Relaxed structures: amorphous Fe33Co29B19Nb19

A learned potential made each cell by melting and quenching, and DFT then relaxed it at 0 K.

A cell of the glass, with its volume free (B19Co28Fe32Nb19), relaxed in r2SCAN:
98
Lattice="10.4007 0 0 0 10.4007 0 0 0 10.4007" pbc="T T T"
Co 3.739 2.121 0.026
Fe 6.741 4.783 0.024
Nb 6.322 0.572 0.365
B 1.291 5.617 0.534
B 5.51 6.38 0.547
B 5.201 3.362 0.606
Co 5.943 8.368 0.62
Nb 3.224 7.204 0.949
Nb 9.508 4.353 0.994
Fe 1.942 1.285 1.146
Fe 0.096 10.118 1.134
Fe 8.229 9.13 1.188
Co 8.786 1.398 1.469
Fe 7.024 2.924 1.469
B 1.829 8.974 1.491
Nb 2.658 3.929 1.84
Fe 7.304 6.652 1.798
Nb 10.25 7.361 1.774
Nb 4.099 10.287 1.938
Co 5.197 4.955 1.957
B 5.194 7.15 2.108
Co 4.804 2.325 2.212
B 1.711 5.978 2.15
B 7.431 4.727 2.284
Fe 0.405 2.174 2.631
Co 6.804 0.957 2.874
Fe 6.569 8.892 2.942
B 8.36 7.874 3.192
Co 1.76 7.665 3.363
Fe 0.44 5.156 3.471
Co 4.221 8.275 3.458
Nb 1.682 10.135 3.474
Fe 8.624 5.814 3.604
Nb 9.057 10.15 3.637
Co 2.723 1.996 3.657
B 4.222 3.623 3.675
Fe 6.367 3.682 3.729
Nb 8.727 3.04 3.759
Nb 3.295 5.745 3.866
B 5.394 10.198 3.867
Nb 6.149 6.49 4.066
Fe 5.041 1.834 4.524
Fe 9.972 7.693 4.694
Co 1.134 3.449 4.769
B 5.575 8.724 4.978
Co 0.162 1.239 5.141
Fe 7.621 8.132 5.22
Fe 3.889 10.224 5.162
Fe 6.805 0.123 5.348
Co 1.475 6.335 5.402
B 8.597 1.274 5.52
Fe 5.218 4.59 5.499
Co 7.569 5.005 5.643
Co 3.406 3.351 5.706
Fe 1.175 9.233 5.698
Fe 9.801 5.481 5.779
Nb 3.44 7.875 5.816
Co 2.365 1.373 5.981
Co 9.574 3.226 6.223
Nb 6.962 2.68 6.428
Co 5.777 6.813 6.507
Co 4.774 1.411 6.817
Nb 8.983 9.591 6.847
B 0.69 0.385 6.881
Nb 1.541 4.491 7.141
Fe 3.79 5.676 7.154
B 4.821 3.665 7.326
B 8.337 4.416 7.435
Nb 5.646 9.18 7.351
Nb 8.206 6.871 7.463
Nb 0.786 7.54 7.489
Fe 2.733 10.032 7.52
Fe 9.214 1.528 7.759
Co 1.033 2.036 7.901
Co 6.378 4.856 7.909
Co 3.247 2.712 8.108
Fe 6.937 0.768 8.194
Fe 9.943 3.83 8.563
Fe 3.518 7.806 8.583
Co 4.444 0.511 8.949
Fe 0.539 10.151 8.852
Fe 5.66 2.692 8.998
Co 5.722 6.981 8.99
B 9.438 8.349 8.995
B 8.317 4.964 9.132
Co 2.061 6.033 9.098
Co 7.42 8.879 9.166
B 2.197 1.269 9.33
Fe 10.178 6.114 9.479
Fe 8.014 2.714 9.612
Nb 4.164 4.847 9.594
Co 8.824 0.173 9.718
Fe 1.612 3.599 9.874
Fe 1.067 8.118 10.003
B 4.594 9.236 9.962
Fe 8.043 6.859 10.086
Co 0.009 1.939 10.193
Co 2.654 9.824 10.157

A cell of the glass, with its volume free (B19Co28Fe32Nb19), relaxed in r2SCAN:
98
Lattice="10.3753 0 0 0 10.3753 0 0 0 10.3753" pbc="T T T"
B 0.2 9.5 0.097
Nb 2.716 9.19 0.225
Nb 9.164 7.609 0.265
Co 8.345 2.83 0.534
Co 0.814 3.193 0.5
Fe 5.057 7.362 0.461
Fe 8.787 0.227 0.589
Co 3.122 6.059 0.595
Fe 9.607 5.019 0.826
B 6.269 3.573 1.026
Co 0.943 0.562 1.2
Nb 6.384 1.123 1.238
Nb 4.04 2.836 1.243
Fe 6.956 8.911 1.241
Fe 1.111 7.489 1.408
B 9.821 1.779 1.495
B 3.034 0.709 1.572
Fe 7.234 6.555 1.646
Fe 1.842 4.922 2.041
Fe 4.595 9.542 1.962
Fe 9.946 9.291 2.229
Co 7.75 4.347 2.287
Nb 4.943 5.36 2.367
Co 9.928 3.422 2.525
Co 3.306 7.559 2.464
B 8.073 10.129 2.494
Co 1.941 2.264 2.577
Co 2.192 9.719 2.969
Co 8.204 1.674 3.077
Nb 9.649 6.202 3.136
Co 5.614 7.634 3.198
Fe 8.08 8.115 3.162
B 1.538 6.843 3.426
Nb 6.04 3.116 3.537
Fe 6.349 9.991 3.645
Nb 4.02 1.033 3.798
Co 3.495 3.754 3.768
Nb 0.207 1.041 3.893
Fe 7.197 5.837 4.202
Nb 0.928 4.084 4.272
B 2.377 8.204 4.387
Fe 0.265 8.549 4.377
Co 3.252 6.325 4.502
Fe 8.699 3.564 4.582
Fe 8.559 9.864 4.607
B 6.819 8.104 4.827
Fe 2.306 2.115 5.22
Fe 5.079 5.104 5.167
B 8.481 7.571 5.181
Fe 6.607 1.356 5.319
B 8.704 1.503 5.336
Fe 0.882 6.363 5.332
Nb 4.55 8.874 5.369
Fe 1.948 10.104 5.52
Co 4.661 2.72 5.855
Co 9.07 5.695 5.882
Co 6.99 3.962 6.002
B 3.679 0.83 6.256
Fe 10.305 2.571 6.302
Nb 2.685 4.558 6.334
Co 9.923 0.234 6.439
B 0.265 4.558 6.562
Co 9.954 8.234 6.585
Nb 6.737 6.545 6.809
Nb 2.2 7.791 6.759
Nb 7.28 9.335 6.761
Co 4.295 6.614 6.885
B 6.181 2.628 7.265
Co 1.662 1.435 7.359
Co 7.961 1.51 7.4
Fe 5.399 0.667 7.461
B 0.918 9.758 7.591
Co 0.463 6.082 7.748
Co 5.445 4.5 7.752
Nb 8.701 3.943 7.979
Fe 3.026 10.057 7.971
Co 8.716 7.072 8.086
Nb 3.795 2.567 8.234
Fe 4.969 8.645 8.277
Fe 1.143 3.652 8.455
Fe 3.154 5.21 8.534
Fe 9.118 9.483 8.665
B 5.134 6.394 8.777
Co 3.156 7.388 9.019
Co 0.868 8.285 8.979
Nb 10.274 1.31 9.117
Co 6.826 10.3 9.228
B 9.436 5.702 9.28
Fe 6.216 2.591 9.392
Fe 6.941 7.933 9.365
B 7.984 1.526 9.472
Co 4.446 0.626 9.902
Nb 7.178 5.293 9.863
Fe 1.1 5.707 9.926
Fe 2.335 1.656 10.034
B 2.601 3.969 10.072
Fe 4.771 4.637 10.076
B 5.424 9.326 10.331

A cell of the glass, with its volume free (B19Co30Fe34Nb19), relaxed in r2SCAN:
102
Lattice="10.5424 0 0 0 10.5424 0 0 0 10.5424" pbc="T T T"
Co 1.9 0.234 0.009
Co 8.206 0.776 0.171
Fe 2.583 2.645 0.29
B 4.633 1.756 0.491
Nb 0.636 4.85 0.535
Nb 4.205 9.808 0.475
Co 10.104 7.048 0.56
Co 6.858 3.018 0.73
Co 8.554 4.977 0.933
Nb 10.227 9.555 0.882
Fe 7.883 7.573 1.293
Fe 9.263 2.84 1.515
Co 3.001 4.794 1.489
Fe 5.471 7.419 1.504
Co 6.022 0.744 1.615
Fe 3.039 7.159 1.741
B 9.469 0.886 1.931
B 6.199 9.327 2.048
Fe 2.081 9.695 2.068
Fe 1.067 1.367 2.206
B 7.742 1.572 2.199
Co 3.501 1.11 2.25
Fe 6.625 5.373 2.26
Nb 4.958 3.177 2.466
Co 0.706 7.893 2.599
Fe 8.05 10.001 2.582
B 1.378 5.987 2.727
Nb 0.485 3.773 2.925
Nb 9.483 6.054 3.011
Co 7.838 3.549 3.196
Co 4.666 6.122 3.338
B 9.233 8.388 3.306
Nb 4.198 9.072 3.347
B 2.824 5.19 3.424
Fe 10.523 10.184 3.531
Co 2.777 3.113 3.748
Nb 6.817 7.789 3.788
Co 9.157 1.654 3.856
B 1.777 9.076 4.052
Nb 6.47 0.987 4.224
B 7.569 5.414 4.225
Co 2.531 7.12 4.155
Fe 2.58 0.514 4.407
Fe 5.996 4.165 4.567
Fe 0.814 2.085 4.781
Fe 1.229 5.105 4.93
Fe 0.294 7.865 5
Fe 9.26 4.101 5.078
Fe 8.673 6.956 5.24
Fe 4.333 2.27 5.359
Nb 8.668 9.652 5.373
Fe 4.641 7.641 5.489
Co 4.751 10.242 5.52
Nb 3.9 5.166 5.636
B 2.389 3.283 5.79
Co 0.701 10.152 5.885
Fe 7.407 2.836 5.968
Fe 2.709 8.944 5.954
B 1.929 6.82 6.053
Fe 9.624 1.526 6.309
B 6.541 10.194 6.256
Co 6.686 8.215 6.406
B 7.659 0.898 6.488
Co 0.536 3.519 6.638
B 5.509 3.653 6.621
Nb 7.007 5.625 6.57
Fe 10.237 5.922 6.669
B 3.674 0.677 6.869
Co 1.777 1.488 7.036
Co 5.736 1.409 7.187
Co 2.049 5.138 7.311
B 5.18 7.086 7.434
Co 8.995 7.914 7.436
Fe 0.857 8.066 7.439
Co 9.024 3.875 7.544
Co 3.128 7.215 7.686
Nb 3.542 3.151 7.903
Nb 4.879 9.413 7.99
Co 4.953 5.205 8.134
Fe 7.537 9.95 8.113
B 10.387 2.129 8.236
Fe 2.348 9.937 8.221
Co 8.284 1.582 8.377
Nb 10.321 10.308 8.492
Nb 6.663 3.495 8.646
Fe 6.804 7.447 8.743
Co 1.016 3.569 8.936
B 1.547 1.544 9.048
Fe 0.775 6.212 8.971
Co 3.755 1.114 9.099
Nb 8.861 5.942 9.129
B 10.308 8.027 9.276
Fe 6.084 1.039 9.63
Fe 2.82 5.162 9.649
Fe 9.097 3.321 9.776
Nb 4.479 7.084 9.842
Fe 8.518 8.659 9.798
Nb 1.914 8.177 10.112
Fe 6.54 5.657 10.372
Co 0.034 1.691 10.46
Fe 4.753 3.917 10.455
Co 6.548 9.343 10.489
